Relaxed structures from a DFT study of HNMe2 adsorbed on Mo(110), with half a layer of O in threefold hollows (2×1)

They can include metastable forms and reference structures, such as a clean host or a free molecule. Learned potentials proposed many of the starting structures, and made any amorphous part.

A slab (C2H7Mo64NO8), relaxed in r2SCAN+rVV10 with the first 32 atoms held:
82
Lattice="10.8912 0 0 -3.6304 10.2683 0 0 0 29" pbc="T T F"
Mo 0.908 1.284 5
Mo 3.63 1.284 5
Mo 6.353 1.284 5
Mo 9.076 1.284 5
Mo 0 3.851 5
Mo 2.723 3.851 5
Mo 5.446 3.851 5
Mo 8.168 3.851 5
Mo -0.908 6.418 5
Mo 1.815 6.418 5
Mo 4.538 6.418 5
Mo 7.261 6.418 5
Mo -1.815 8.985 5
Mo 0.908 8.985 5
Mo 3.63 8.985 5
Mo 6.353 8.985 5
Mo 0 0 7.223
Mo 2.723 0 7.223
Mo 5.446 0 7.223
Mo 8.168 0 7.223
Mo -0.908 2.567 7.223
Mo 1.815 2.567 7.223
Mo 4.538 2.567 7.223
Mo 7.261 2.567 7.223
Mo -1.815 5.134 7.223
Mo 0.908 5.134 7.223
Mo 3.63 5.134 7.223
Mo 6.353 5.134 7.223
Mo -2.723 7.701 7.223
Mo 0 7.701 7.223
Mo 2.723 7.701 7.223
Mo 5.446 7.701 7.223
Mo 3.611 1.301 9.432
Mo 9.06 1.295 9.428
Mo 2.702 3.866 9.43
Mo 8.158 3.871 9.438
Mo 1.797 6.434 9.425
Mo 7.265 6.42 9.444
Mo 0.89 9.009 9.424
Mo 6.331 9.001 9.423
Mo 0.899 1.29 9.486
Mo 6.348 1.291 9.479
Mo -0.02 3.875 9.489
Mo 5.438 3.856 9.48
Mo -0.906 6.429 9.491
Mo 4.531 6.426 9.476
Mo -1.822 8.997 9.478
Mo 3.623 8.993 9.482
Mo 5.331 0.078 11.628
Mo 10.782 0.069 11.637
Mo 4.418 2.647 11.637
Mo 9.856 2.664 11.615
Mo 6.332 5.098 11.644
Mo 3.501 5.219 11.628
Mo 2.614 7.779 11.625
Mo 8.054 7.792 11.6
Mo 1.824 2.536 11.695
Mo 7.256 2.522 11.676
Mo 0.91 5.109 11.686
Mo 0.014 7.664 11.68
Mo 5.456 7.67 11.682
Mo -0.892 10.242 11.696
Mo 4.559 10.233 11.698
Mo 8.935 5.144 11.822
O 1.288 0.908 12.816
O 6.747 0.901 12.812
O 0.415 3.474 12.818
O 5.86 3.477 12.825
O 4.951 6.038 12.809
O -1.409 8.612 12.802
O 4.025 8.608 12.812
O -0.424 6.088 12.867
H 7.293 4.617 14.101
N 8.215 5.054 14.084
H 7.345 6.973 14.226
H 9.061 3.162 14.494
C 8.096 6.371 14.743
H -1.836 6.881 14.696
H -0.769 4.543 14.814
C 9.1 4.179 14.885
H 7.79 6.25 15.786
H 8.777 4.174 15.931

A slab (C2H7Mo64NO8), relaxed in r2SCAN+rVV10 with the first 32 atoms held:
82
Lattice="10.8912 0 0 -3.6304 10.2683 0 0 0 29" pbc="T T F"
Mo 0.908 1.284 5
Mo 3.63 1.284 5
Mo 6.353 1.284 5
Mo 9.076 1.284 5
Mo 0 3.851 5
Mo 2.723 3.851 5
Mo 5.446 3.851 5
Mo 8.168 3.851 5
Mo -0.908 6.418 5
Mo 1.815 6.418 5
Mo 4.538 6.418 5
Mo 7.261 6.418 5
Mo -1.815 8.985 5
Mo 0.908 8.985 5
Mo 3.63 8.985 5
Mo 6.353 8.985 5
Mo 0 0 7.223
Mo 2.723 0 7.223
Mo 5.446 0 7.223
Mo 8.168 0 7.223
Mo -0.908 2.567 7.223
Mo 1.815 2.567 7.223
Mo 4.538 2.567 7.223
Mo 7.261 2.567 7.223
Mo -1.815 5.134 7.223
Mo 0.908 5.134 7.223
Mo 3.63 5.134 7.223
Mo 6.353 5.134 7.223
Mo -2.723 7.701 7.223
Mo 0 7.701 7.223
Mo 2.723 7.701 7.223
Mo 5.446 7.701 7.223
Mo 3.611 1.296 9.426
Mo 9.06 1.313 9.419
Mo 2.705 3.857 9.426
Mo 8.144 3.868 9.43
Mo 1.802 6.441 9.444
Mo 7.238 6.431 9.428
Mo 0.911 8.986 9.446
Mo 6.337 9.002 9.421
Mo 0.901 1.29 9.482
Mo 6.346 1.295 9.479
Mo -0.003 3.86 9.48
Mo 5.434 3.857 9.488
Mo -0.915 6.425 9.482
Mo 4.519 6.44 9.49
Mo -1.82 8.99 9.479
Mo 3.631 8.998 9.483
Mo 5.336 0.074 11.611
Mo 10.79 0.082 11.618
Mo 4.427 2.631 11.639
Mo 9.865 2.647 11.626
Mo 3.511 5.209 11.605
Mo 8.945 5.208 11.629
Mo 8.039 7.785 11.629
Mo 1.834 2.529 11.695
Mo 7.269 2.542 11.697
Mo 0.897 5.085 11.673
Mo 6.355 5.104 11.704
Mo -0.004 7.655 11.683
Mo 5.454 7.678 11.681
Mo -0.888 10.23 11.692
Mo 4.559 10.25 11.664
Mo 2.569 7.694 11.816
O 1.306 0.906 12.812
O 6.756 0.908 12.803
O 0.395 3.466 12.812
O 5.821 3.476 12.822
O -0.528 6.033 12.814
O 4.928 6.05 12.829
O -1.412 8.603 12.814
O 4.145 8.695 12.843
N 2.41 7.315 14.144
H 2.549 5.215 14.315
H 3.415 7.41 14.283
H 2.184 9.387 14.475
H 0.927 5.884 14.595
H 0.692 8.426 14.651
C 1.991 6.043 14.758
C 1.766 8.449 14.84
H 2.189 6.059 15.835
H 1.936 8.381 15.92

A slab (C2H7Mo64NO8), relaxed in r2SCAN+rVV10 with the first 32 atoms held:
82
Lattice="10.8912 0 0 -3.6304 10.2683 0 0 0 29" pbc="T T F"
Mo 0.908 1.284 5
Mo 3.63 1.284 5
Mo 6.353 1.284 5
Mo 9.076 1.284 5
Mo 0 3.851 5
Mo 2.723 3.851 5
Mo 5.446 3.851 5
Mo 8.168 3.851 5
Mo -0.908 6.418 5
Mo 1.815 6.418 5
Mo 4.538 6.418 5
Mo 7.261 6.418 5
Mo -1.815 8.985 5
Mo 0.908 8.985 5
Mo 3.63 8.985 5
Mo 6.353 8.985 5
Mo 0 0 7.223
Mo 2.723 0 7.223
Mo 5.446 0 7.223
Mo 8.168 0 7.223
Mo -0.908 2.567 7.223
Mo 1.815 2.567 7.223
Mo 4.538 2.567 7.223
Mo 7.261 2.567 7.223
Mo -1.815 5.134 7.223
Mo 0.908 5.134 7.223
Mo 3.63 5.134 7.223
Mo 6.353 5.134 7.223
Mo -2.723 7.701 7.223
Mo 0 7.701 7.223
Mo 2.723 7.701 7.223
Mo 5.446 7.701 7.223
Mo 3.612 1.291 9.426
Mo 9.052 1.301 9.43
Mo 2.71 3.874 9.444
Mo 8.146 3.865 9.428
Mo 1.819 6.419 9.446
Mo 7.245 6.435 9.422
Mo 0.888 8.997 9.426
Mo 6.338 9.014 9.419
Mo 0.905 1.293 9.48
Mo 6.341 1.29 9.488
Mo -0.008 3.858 9.482
Mo 5.427 3.873 9.49
Mo -0.913 6.423 9.479
Mo 4.539 6.431 9.483
Mo -1.821 8.992 9.482
Mo 3.623 8.996 9.479
Mo 5.335 0.065 11.639
Mo 10.773 0.08 11.626
Mo 4.418 2.642 11.606
Mo 9.852 2.642 11.629
Mo 8.947 5.218 11.629
Mo 2.613 7.776 11.611
Mo 8.067 7.784 11.618
Mo 1.806 2.519 11.674
Mo 7.263 2.538 11.704
Mo 0.903 5.089 11.683
Mo 6.362 5.111 11.681
Mo 0.02 7.664 11.691
Mo 5.467 7.683 11.664
Mo -0.889 10.23 11.695
Mo 4.546 10.243 11.697
Mo 3.477 5.129 11.815
O 1.302 0.899 12.812
O 6.729 0.909 12.822
O 0.38 3.466 12.813
O 5.835 3.483 12.829
O -0.504 6.036 12.814
O 5.053 6.128 12.843
O -1.416 8.607 12.812
O 4.033 8.609 12.803
N 3.309 4.761 14.145
H 3.452 2.662 14.326
H 4.314 4.86 14.284
H 3.085 6.834 14.47
H 1.828 3.33 14.602
H 1.591 5.876 14.643
C 2.892 3.491 14.765
C 2.664 5.897 14.836
H 3.09 3.513 15.842
H 2.831 5.833 15.917

A slab (C2H7Mo64NO8), relaxed in r2SCAN+rVV10 with the first 32 atoms held:
82
Lattice="10.8912 0 0 -3.6304 10.2683 0 0 0 29" pbc="T T F"
Mo 0.908 1.284 5
Mo 3.63 1.284 5
Mo 6.353 1.284 5
Mo 9.076 1.284 5
Mo 0 3.851 5
Mo 2.723 3.851 5
Mo 5.446 3.851 5
Mo 8.168 3.851 5
Mo -0.908 6.418 5
Mo 1.815 6.418 5
Mo 4.538 6.418 5
Mo 7.261 6.418 5
Mo -1.815 8.985 5
Mo 0.908 8.985 5
Mo 3.63 8.985 5
Mo 6.353 8.985 5
Mo 0 0 7.223
Mo 2.723 0 7.223
Mo 5.446 0 7.223
Mo 8.168 0 7.223
Mo -0.908 2.567 7.223
Mo 1.815 2.567 7.223
Mo 4.538 2.567 7.223
Mo 7.261 2.567 7.223
Mo -1.815 5.134 7.223
Mo 0.908 5.134 7.223
Mo 3.63 5.134 7.223
Mo 6.353 5.134 7.223
Mo -2.723 7.701 7.223
Mo 0 7.701 7.223
Mo 2.723 7.701 7.223
Mo 5.446 7.701 7.223
Mo 3.611 1.297 9.428
Mo 9.055 1.301 9.429
Mo 2.707 3.865 9.432
Mo 8.148 3.865 9.432
Mo 1.802 6.432 9.436
Mo 7.243 6.43 9.428
Mo 0.889 8.999 9.429
Mo 6.336 9.003 9.425
Mo 0.903 1.291 9.483
Mo 6.346 1.293 9.486
Mo -0.005 3.858 9.483
Mo 5.436 3.863 9.489
Mo -0.914 6.424 9.482
Mo 4.534 6.427 9.485
Mo -1.82 8.991 9.483
Mo 3.625 8.993 9.484
Mo 5.335 0.083 11.627
Mo 10.782 0.08 11.628
Mo 4.426 2.643 11.634
Mo 9.868 2.641 11.633
Mo 8.956 5.214 11.633
Mo 2.603 7.785 11.639
Mo 8.057 7.781 11.629
Mo 1.828 2.53 11.691
Mo 7.275 2.535 11.704
Mo 0.914 5.101 11.686
Mo 6.37 5.102 11.699
Mo 3.512 5.194 11.655
Mo 0.01 7.672 11.69
Mo 5.466 7.67 11.684
Mo -0.89 10.237 11.698
Mo 4.554 10.236 11.697
O 1.303 0.909 12.813
O 6.747 0.906 12.819
O 0.396 3.473 12.811
O 5.837 3.479 12.823
O -0.507 6.043 12.812
O 4.958 6.063 12.824
O -1.418 8.612 12.814
O 4.056 8.612 12.821
H 2.631 5.114 13.793
H 1.812 7.485 13.921
C 2.912 5.208 14.897
H 4.06 6.874 14.867
C 2.118 7.47 15.009
H 3.776 4.565 15.057
N 3.185 6.553 15.266
H 2.405 8.488 15.268
H 2.039 4.818 15.426
H 1.217 7.178 15.553

A slab (C2H7Mo64NO8), relaxed in rev-vdW-DF2 with the first 32 atoms held:
82
Lattice="10.9054 0 0 -3.6351 10.2817 0 0 0 29.0377" pbc="T T F"
Mo 0.909 1.286 5.007
Mo 3.635 1.286 5.007
Mo 6.361 1.286 5.007
Mo 9.088 1.286 5.007
Mo 0 3.856 5.007
Mo 2.727 3.856 5.007
Mo 5.453 3.856 5.007
Mo 8.179 3.856 5.007
Mo -0.909 6.426 5.007
Mo 1.817 6.426 5.007
Mo 4.544 6.426 5.007
Mo 7.27 6.426 5.007
Mo -1.817 8.997 5.007
Mo 0.909 8.997 5.007
Mo 3.635 8.997 5.007
Mo 6.361 8.997 5.007
Mo 0 0 7.232
Mo 2.727 0 7.232
Mo 5.453 0 7.232
Mo 8.179 0 7.232
Mo -0.909 2.57 7.232
Mo 1.817 2.57 7.232
Mo 4.544 2.57 7.232
Mo 7.27 2.57 7.232
Mo -1.817 5.141 7.232
Mo 0.909 5.141 7.232
Mo 3.635 5.141 7.232
Mo 6.361 5.141 7.232
Mo -2.727 7.711 7.232
Mo 0 7.711 7.232
Mo 2.727 7.711 7.232
Mo 5.453 7.711 7.232
Mo 3.615 1.303 9.442
Mo 9.07 1.297 9.44
Mo 2.703 3.871 9.44
Mo 1.798 6.444 9.436
Mo 0.889 9.022 9.435
Mo 6.339 9.014 9.434
Mo 0.898 1.292 9.498
Mo 6.355 1.293 9.491
Mo -0.021 3.88 9.5
Mo 5.442 3.859 9.49
Mo 8.167 3.879 9.451
Mo -0.91 6.437 9.504
Mo 4.536 6.435 9.488
Mo 7.274 6.429 9.455
Mo -1.826 9.009 9.49
Mo 3.626 9.005 9.495
Mo 5.335 0.084 11.644
Mo 9.867 2.675 11.631
Mo 3.503 5.231 11.644
Mo 2.614 7.798 11.64
Mo 8.064 7.804 11.616
Mo 10.791 0.077 11.651
Mo 1.82 2.546 11.704
Mo 7.258 2.532 11.688
Mo 4.421 2.66 11.651
Mo 0.902 5.123 11.694
Mo 6.329 5.11 11.652
Mo 0.006 7.681 11.69
Mo 5.457 7.687 11.693
Mo -0.902 10.26 11.706
Mo 4.557 10.254 11.708
Mo 8.938 5.156 11.849
O 1.294 0.913 12.839
O 6.759 0.905 12.838
O 0.424 3.482 12.841
O 4.957 6.051 12.831
O -1.409 8.627 12.827
O 4.035 8.623 12.835
O 5.871 3.487 12.852
O -0.421 6.102 12.89
H 7.321 4.572 14.121
N 8.245 5.028 14.124
H 7.329 6.937 14.269
H 9.119 3.135 14.525
C 8.096 6.344 14.79
H -1.853 6.879 14.752
C 9.139 4.157 14.929
H -0.741 4.539 14.873
H 7.786 6.21 15.84
H 8.803 4.138 15.979

A slab (C2H7Mo64NO8), relaxed in vdW-DF2 with the first 32 atoms held:
82
Lattice="11.1831 0 0 -3.7277 10.5435 0 0 0 29.7772" pbc="T T F"
Mo 0.932 1.318 5.134
Mo 3.727 1.318 5.134
Mo 6.523 1.318 5.134
Mo 9.319 1.318 5.134
Mo 0 3.954 5.134
Mo 2.796 3.954 5.134
Mo 5.592 3.954 5.134
Mo 8.387 3.954 5.134
Mo -0.932 6.59 5.134
Mo 1.864 6.59 5.134
Mo 4.66 6.59 5.134
Mo 7.456 6.59 5.134
Mo -1.864 9.226 5.134
Mo 0.932 9.226 5.134
Mo 3.727 9.226 5.134
Mo 6.523 9.226 5.134
Mo 0 0 7.417
Mo 2.796 0 7.417
Mo 5.592 0 7.417
Mo 8.387 0 7.417
Mo -0.932 2.636 7.417
Mo 1.864 2.636 7.417
Mo 4.66 2.636 7.417
Mo 7.456 2.636 7.417
Mo -1.864 5.272 7.417
Mo 0.932 5.272 7.417
Mo 3.727 5.272 7.417
Mo 6.523 5.272 7.417
Mo -2.796 7.907 7.417
Mo 0 7.907 7.417
Mo 2.796 7.907 7.417
Mo 5.592 7.907 7.417
Mo 0.925 1.323 9.742
Mo 3.708 1.337 9.684
Mo 6.521 1.326 9.735
Mo 9.302 1.33 9.682
Mo -0.018 3.981 9.742
Mo 2.772 3.97 9.681
Mo 5.586 3.958 9.736
Mo 8.375 3.98 9.691
Mo 1.846 6.61 9.676
Mo 4.655 6.598 9.731
Mo 7.464 6.593 9.699
Mo -1.868 9.24 9.731
Mo 3.722 9.234 9.738
Mo 6.497 9.244 9.672
Mo 0.911 9.254 9.674
Mo -0.928 6.599 9.751
Mo 5.455 0.079 11.942
Mo 10.096 2.749 11.921
Mo 3.578 5.357 11.942
Mo 2.666 7.996 11.936
Mo 8.25 8.013 11.907
Mo 11.055 0.064 11.953
Mo 1.883 2.594 12.008
Mo 7.455 2.578 11.99
Mo 4.516 2.726 11.951
Mo 0.947 5.241 11.996
Mo 6.512 5.221 11.959
Mo 0.025 7.861 11.994
Mo 5.615 7.867 11.994
Mo -0.904 10.508 12.013
Mo 4.694 10.5 12.013
Mo 9.147 5.261 12.168
O 1.315 0.92 13.138
O 6.926 0.911 13.135
O 0.435 3.558 13.136
O 5.082 6.189 13.128
O -1.447 8.829 13.125
O 4.137 8.827 13.133
O 6.016 3.558 13.153
O -0.434 6.247 13.187
H 7.612 4.619 14.592
N 8.514 5.098 14.571
H 7.518 6.971 14.762
H 9.475 3.24 14.973
C 8.332 6.43 15.244
H -1.931 7.002 15.154
H -0.713 4.672 15.284
C 9.47 4.254 15.368
H 8.085 6.291 16.301
H 9.164 4.23 16.419
